Relaxed surfaces of YPt8P2 (C2/m)

Miller indices refer to the conventional cell with roughly a = 12.0 Å, b = 4.0 Å, c = 9.4 Å, beta = 127.3°. A slab's termination, or an adsorbate's site, needn't be the most stable one. Unless it was free, the lattice is the bulk crystal's, which may come from another functional.

A (100) slab (4 P, 16 Pt and 2 Y atoms), relaxed in RPBE:
22
Lattice="4.0782 0 0 0 9.4721 0 0 0 26.4826" pbc="T T F"
Pt 0 8.941 8.2
Pt 2.039 1.003 8.833
Pt 2.039 7.671 9.271
P 2.039 2.699 10.243
Pt 0 6.215 10.643
Y 0 0.173 10.932
Pt 0 3.406 11.107
P 2.039 7.033 11.412
Pt 2.039 4.933 12.372
Pt 2.039 1.976 12.499
Pt 2.039 8.651 12.961
Pt 0 6.639 13.521
Pt 0 3.842 13.984
Pt 0 0.885 14.11
P 0 8.257 15.071
Pt 2.039 2.412 15.375
Y 2.039 5.646 15.55
Pt 2.039 9.075 15.84
P 0 3.119 16.24
Pt 0 7.62 17.211
Pt 0 4.815 17.65
Pt 2.039 6.349 18.282

A (100) slab with S added as an adsorbate (8 P, 32 Pt, 1 S and 4 Y atoms), relaxed in RPBE with the first 22 atoms held:
45
Lattice="8.1564 0 0 0 9.4721 0 0 0 26.4826" pbc="T T F"
Pt 0 8.941 6.95
Pt 4.078 8.941 6.95
Pt 2.039 1.003 7.583
Pt 6.117 1.003 7.583
Pt 2.039 7.671 8.021
Pt 6.117 7.671 8.021
P 2.039 2.699 8.993
P 6.117 2.699 8.993
Pt 0 6.215 9.393
Pt 4.078 6.215 9.393
Y 0 0.173 9.682
Y 4.078 0.173 9.682
Pt 0 3.406 9.857
Pt 4.078 3.406 9.857
P 2.039 7.033 10.162
P 6.117 7.033 10.162
Pt 2.039 4.933 11.122
Pt 6.117 4.933 11.122
Pt 2.039 1.976 11.249
Pt 6.117 1.976 11.249
Pt 2.039 8.651 11.711
Pt 6.117 8.651 11.711
Pt 0 6.627 12.296
Pt 4.078 6.632 12.292
Pt 0 3.836 12.691
Pt 4.078 3.854 12.729
Pt 0 0.898 12.838
Pt 4.078 0.857 12.874
P 0 8.28 13.8
P 4.078 8.228 13.855
Pt 2.044 2.419 14.122
Pt 6.112 2.419 14.122
Y 2.009 5.635 14.366
Y 6.147 5.635 14.366
Pt 2.05 9.09 14.586
Pt 6.107 9.09 14.586
P 0 3.18 14.928
P 4.078 3.188 14.975
Pt 4.078 7.608 16.013
Pt 0 7.744 15.964
Pt 4.078 4.879 16.43
Pt 0 4.741 16.452
Pt 2.054 6.438 17.191
Pt 6.103 6.438 17.191
S 0 6.409 18.284

A (100) slab with S added as an adsorbate (8 P, 32 Pt, 1 S and 4 Y atoms), relaxed in RPBE with the first 22 atoms held:
45
Lattice="8.1564 0 0 0 9.4721 0 0 0 26.4826" pbc="T T F"
Pt 0 8.941 6.95
Pt 4.078 8.941 6.95
Pt 2.039 1.003 7.583
Pt 6.117 1.003 7.583
Pt 2.039 7.671 8.021
Pt 6.117 7.671 8.021
P 2.039 2.699 8.993
P 6.117 2.699 8.993
Pt 0 6.215 9.393
Pt 4.078 6.215 9.393
Y 0 0.173 9.682
Y 4.078 0.173 9.682
Pt 0 3.406 9.857
Pt 4.078 3.406 9.857
P 2.039 7.033 10.162
P 6.117 7.033 10.162
Pt 2.039 4.933 11.122
Pt 6.117 4.933 11.122
Pt 2.039 1.976 11.249
Pt 6.117 1.976 11.249
Pt 2.039 8.651 11.711
Pt 6.117 8.651 11.711
Pt 0.029 6.624 12.276
Pt 4.049 6.624 12.276
Pt 4.08 0.882 12.84
Pt 8.154 0.882 12.84
Pt 4.081 3.848 12.751
Pt 8.153 3.848 12.751
P 0.007 8.266 13.796
P 4.071 8.266 13.796
Pt 2.039 2.368 14.092
Pt 6.117 2.402 14.139
Y 6.117 5.633 14.219
Y 2.039 5.63 14.321
Pt 2.039 9.013 14.642
Pt 6.117 9.034 14.586
P 0.018 3.111 15.002
P 4.06 3.111 15.002
Pt 4.122 7.569 15.931
Pt 8.113 7.569 15.931
Pt 0.081 4.746 16.562
Pt 3.996 4.746 16.562
Pt 6.117 6.211 17
Pt 2.039 6.708 17.194
S 2.039 4.536 17.754
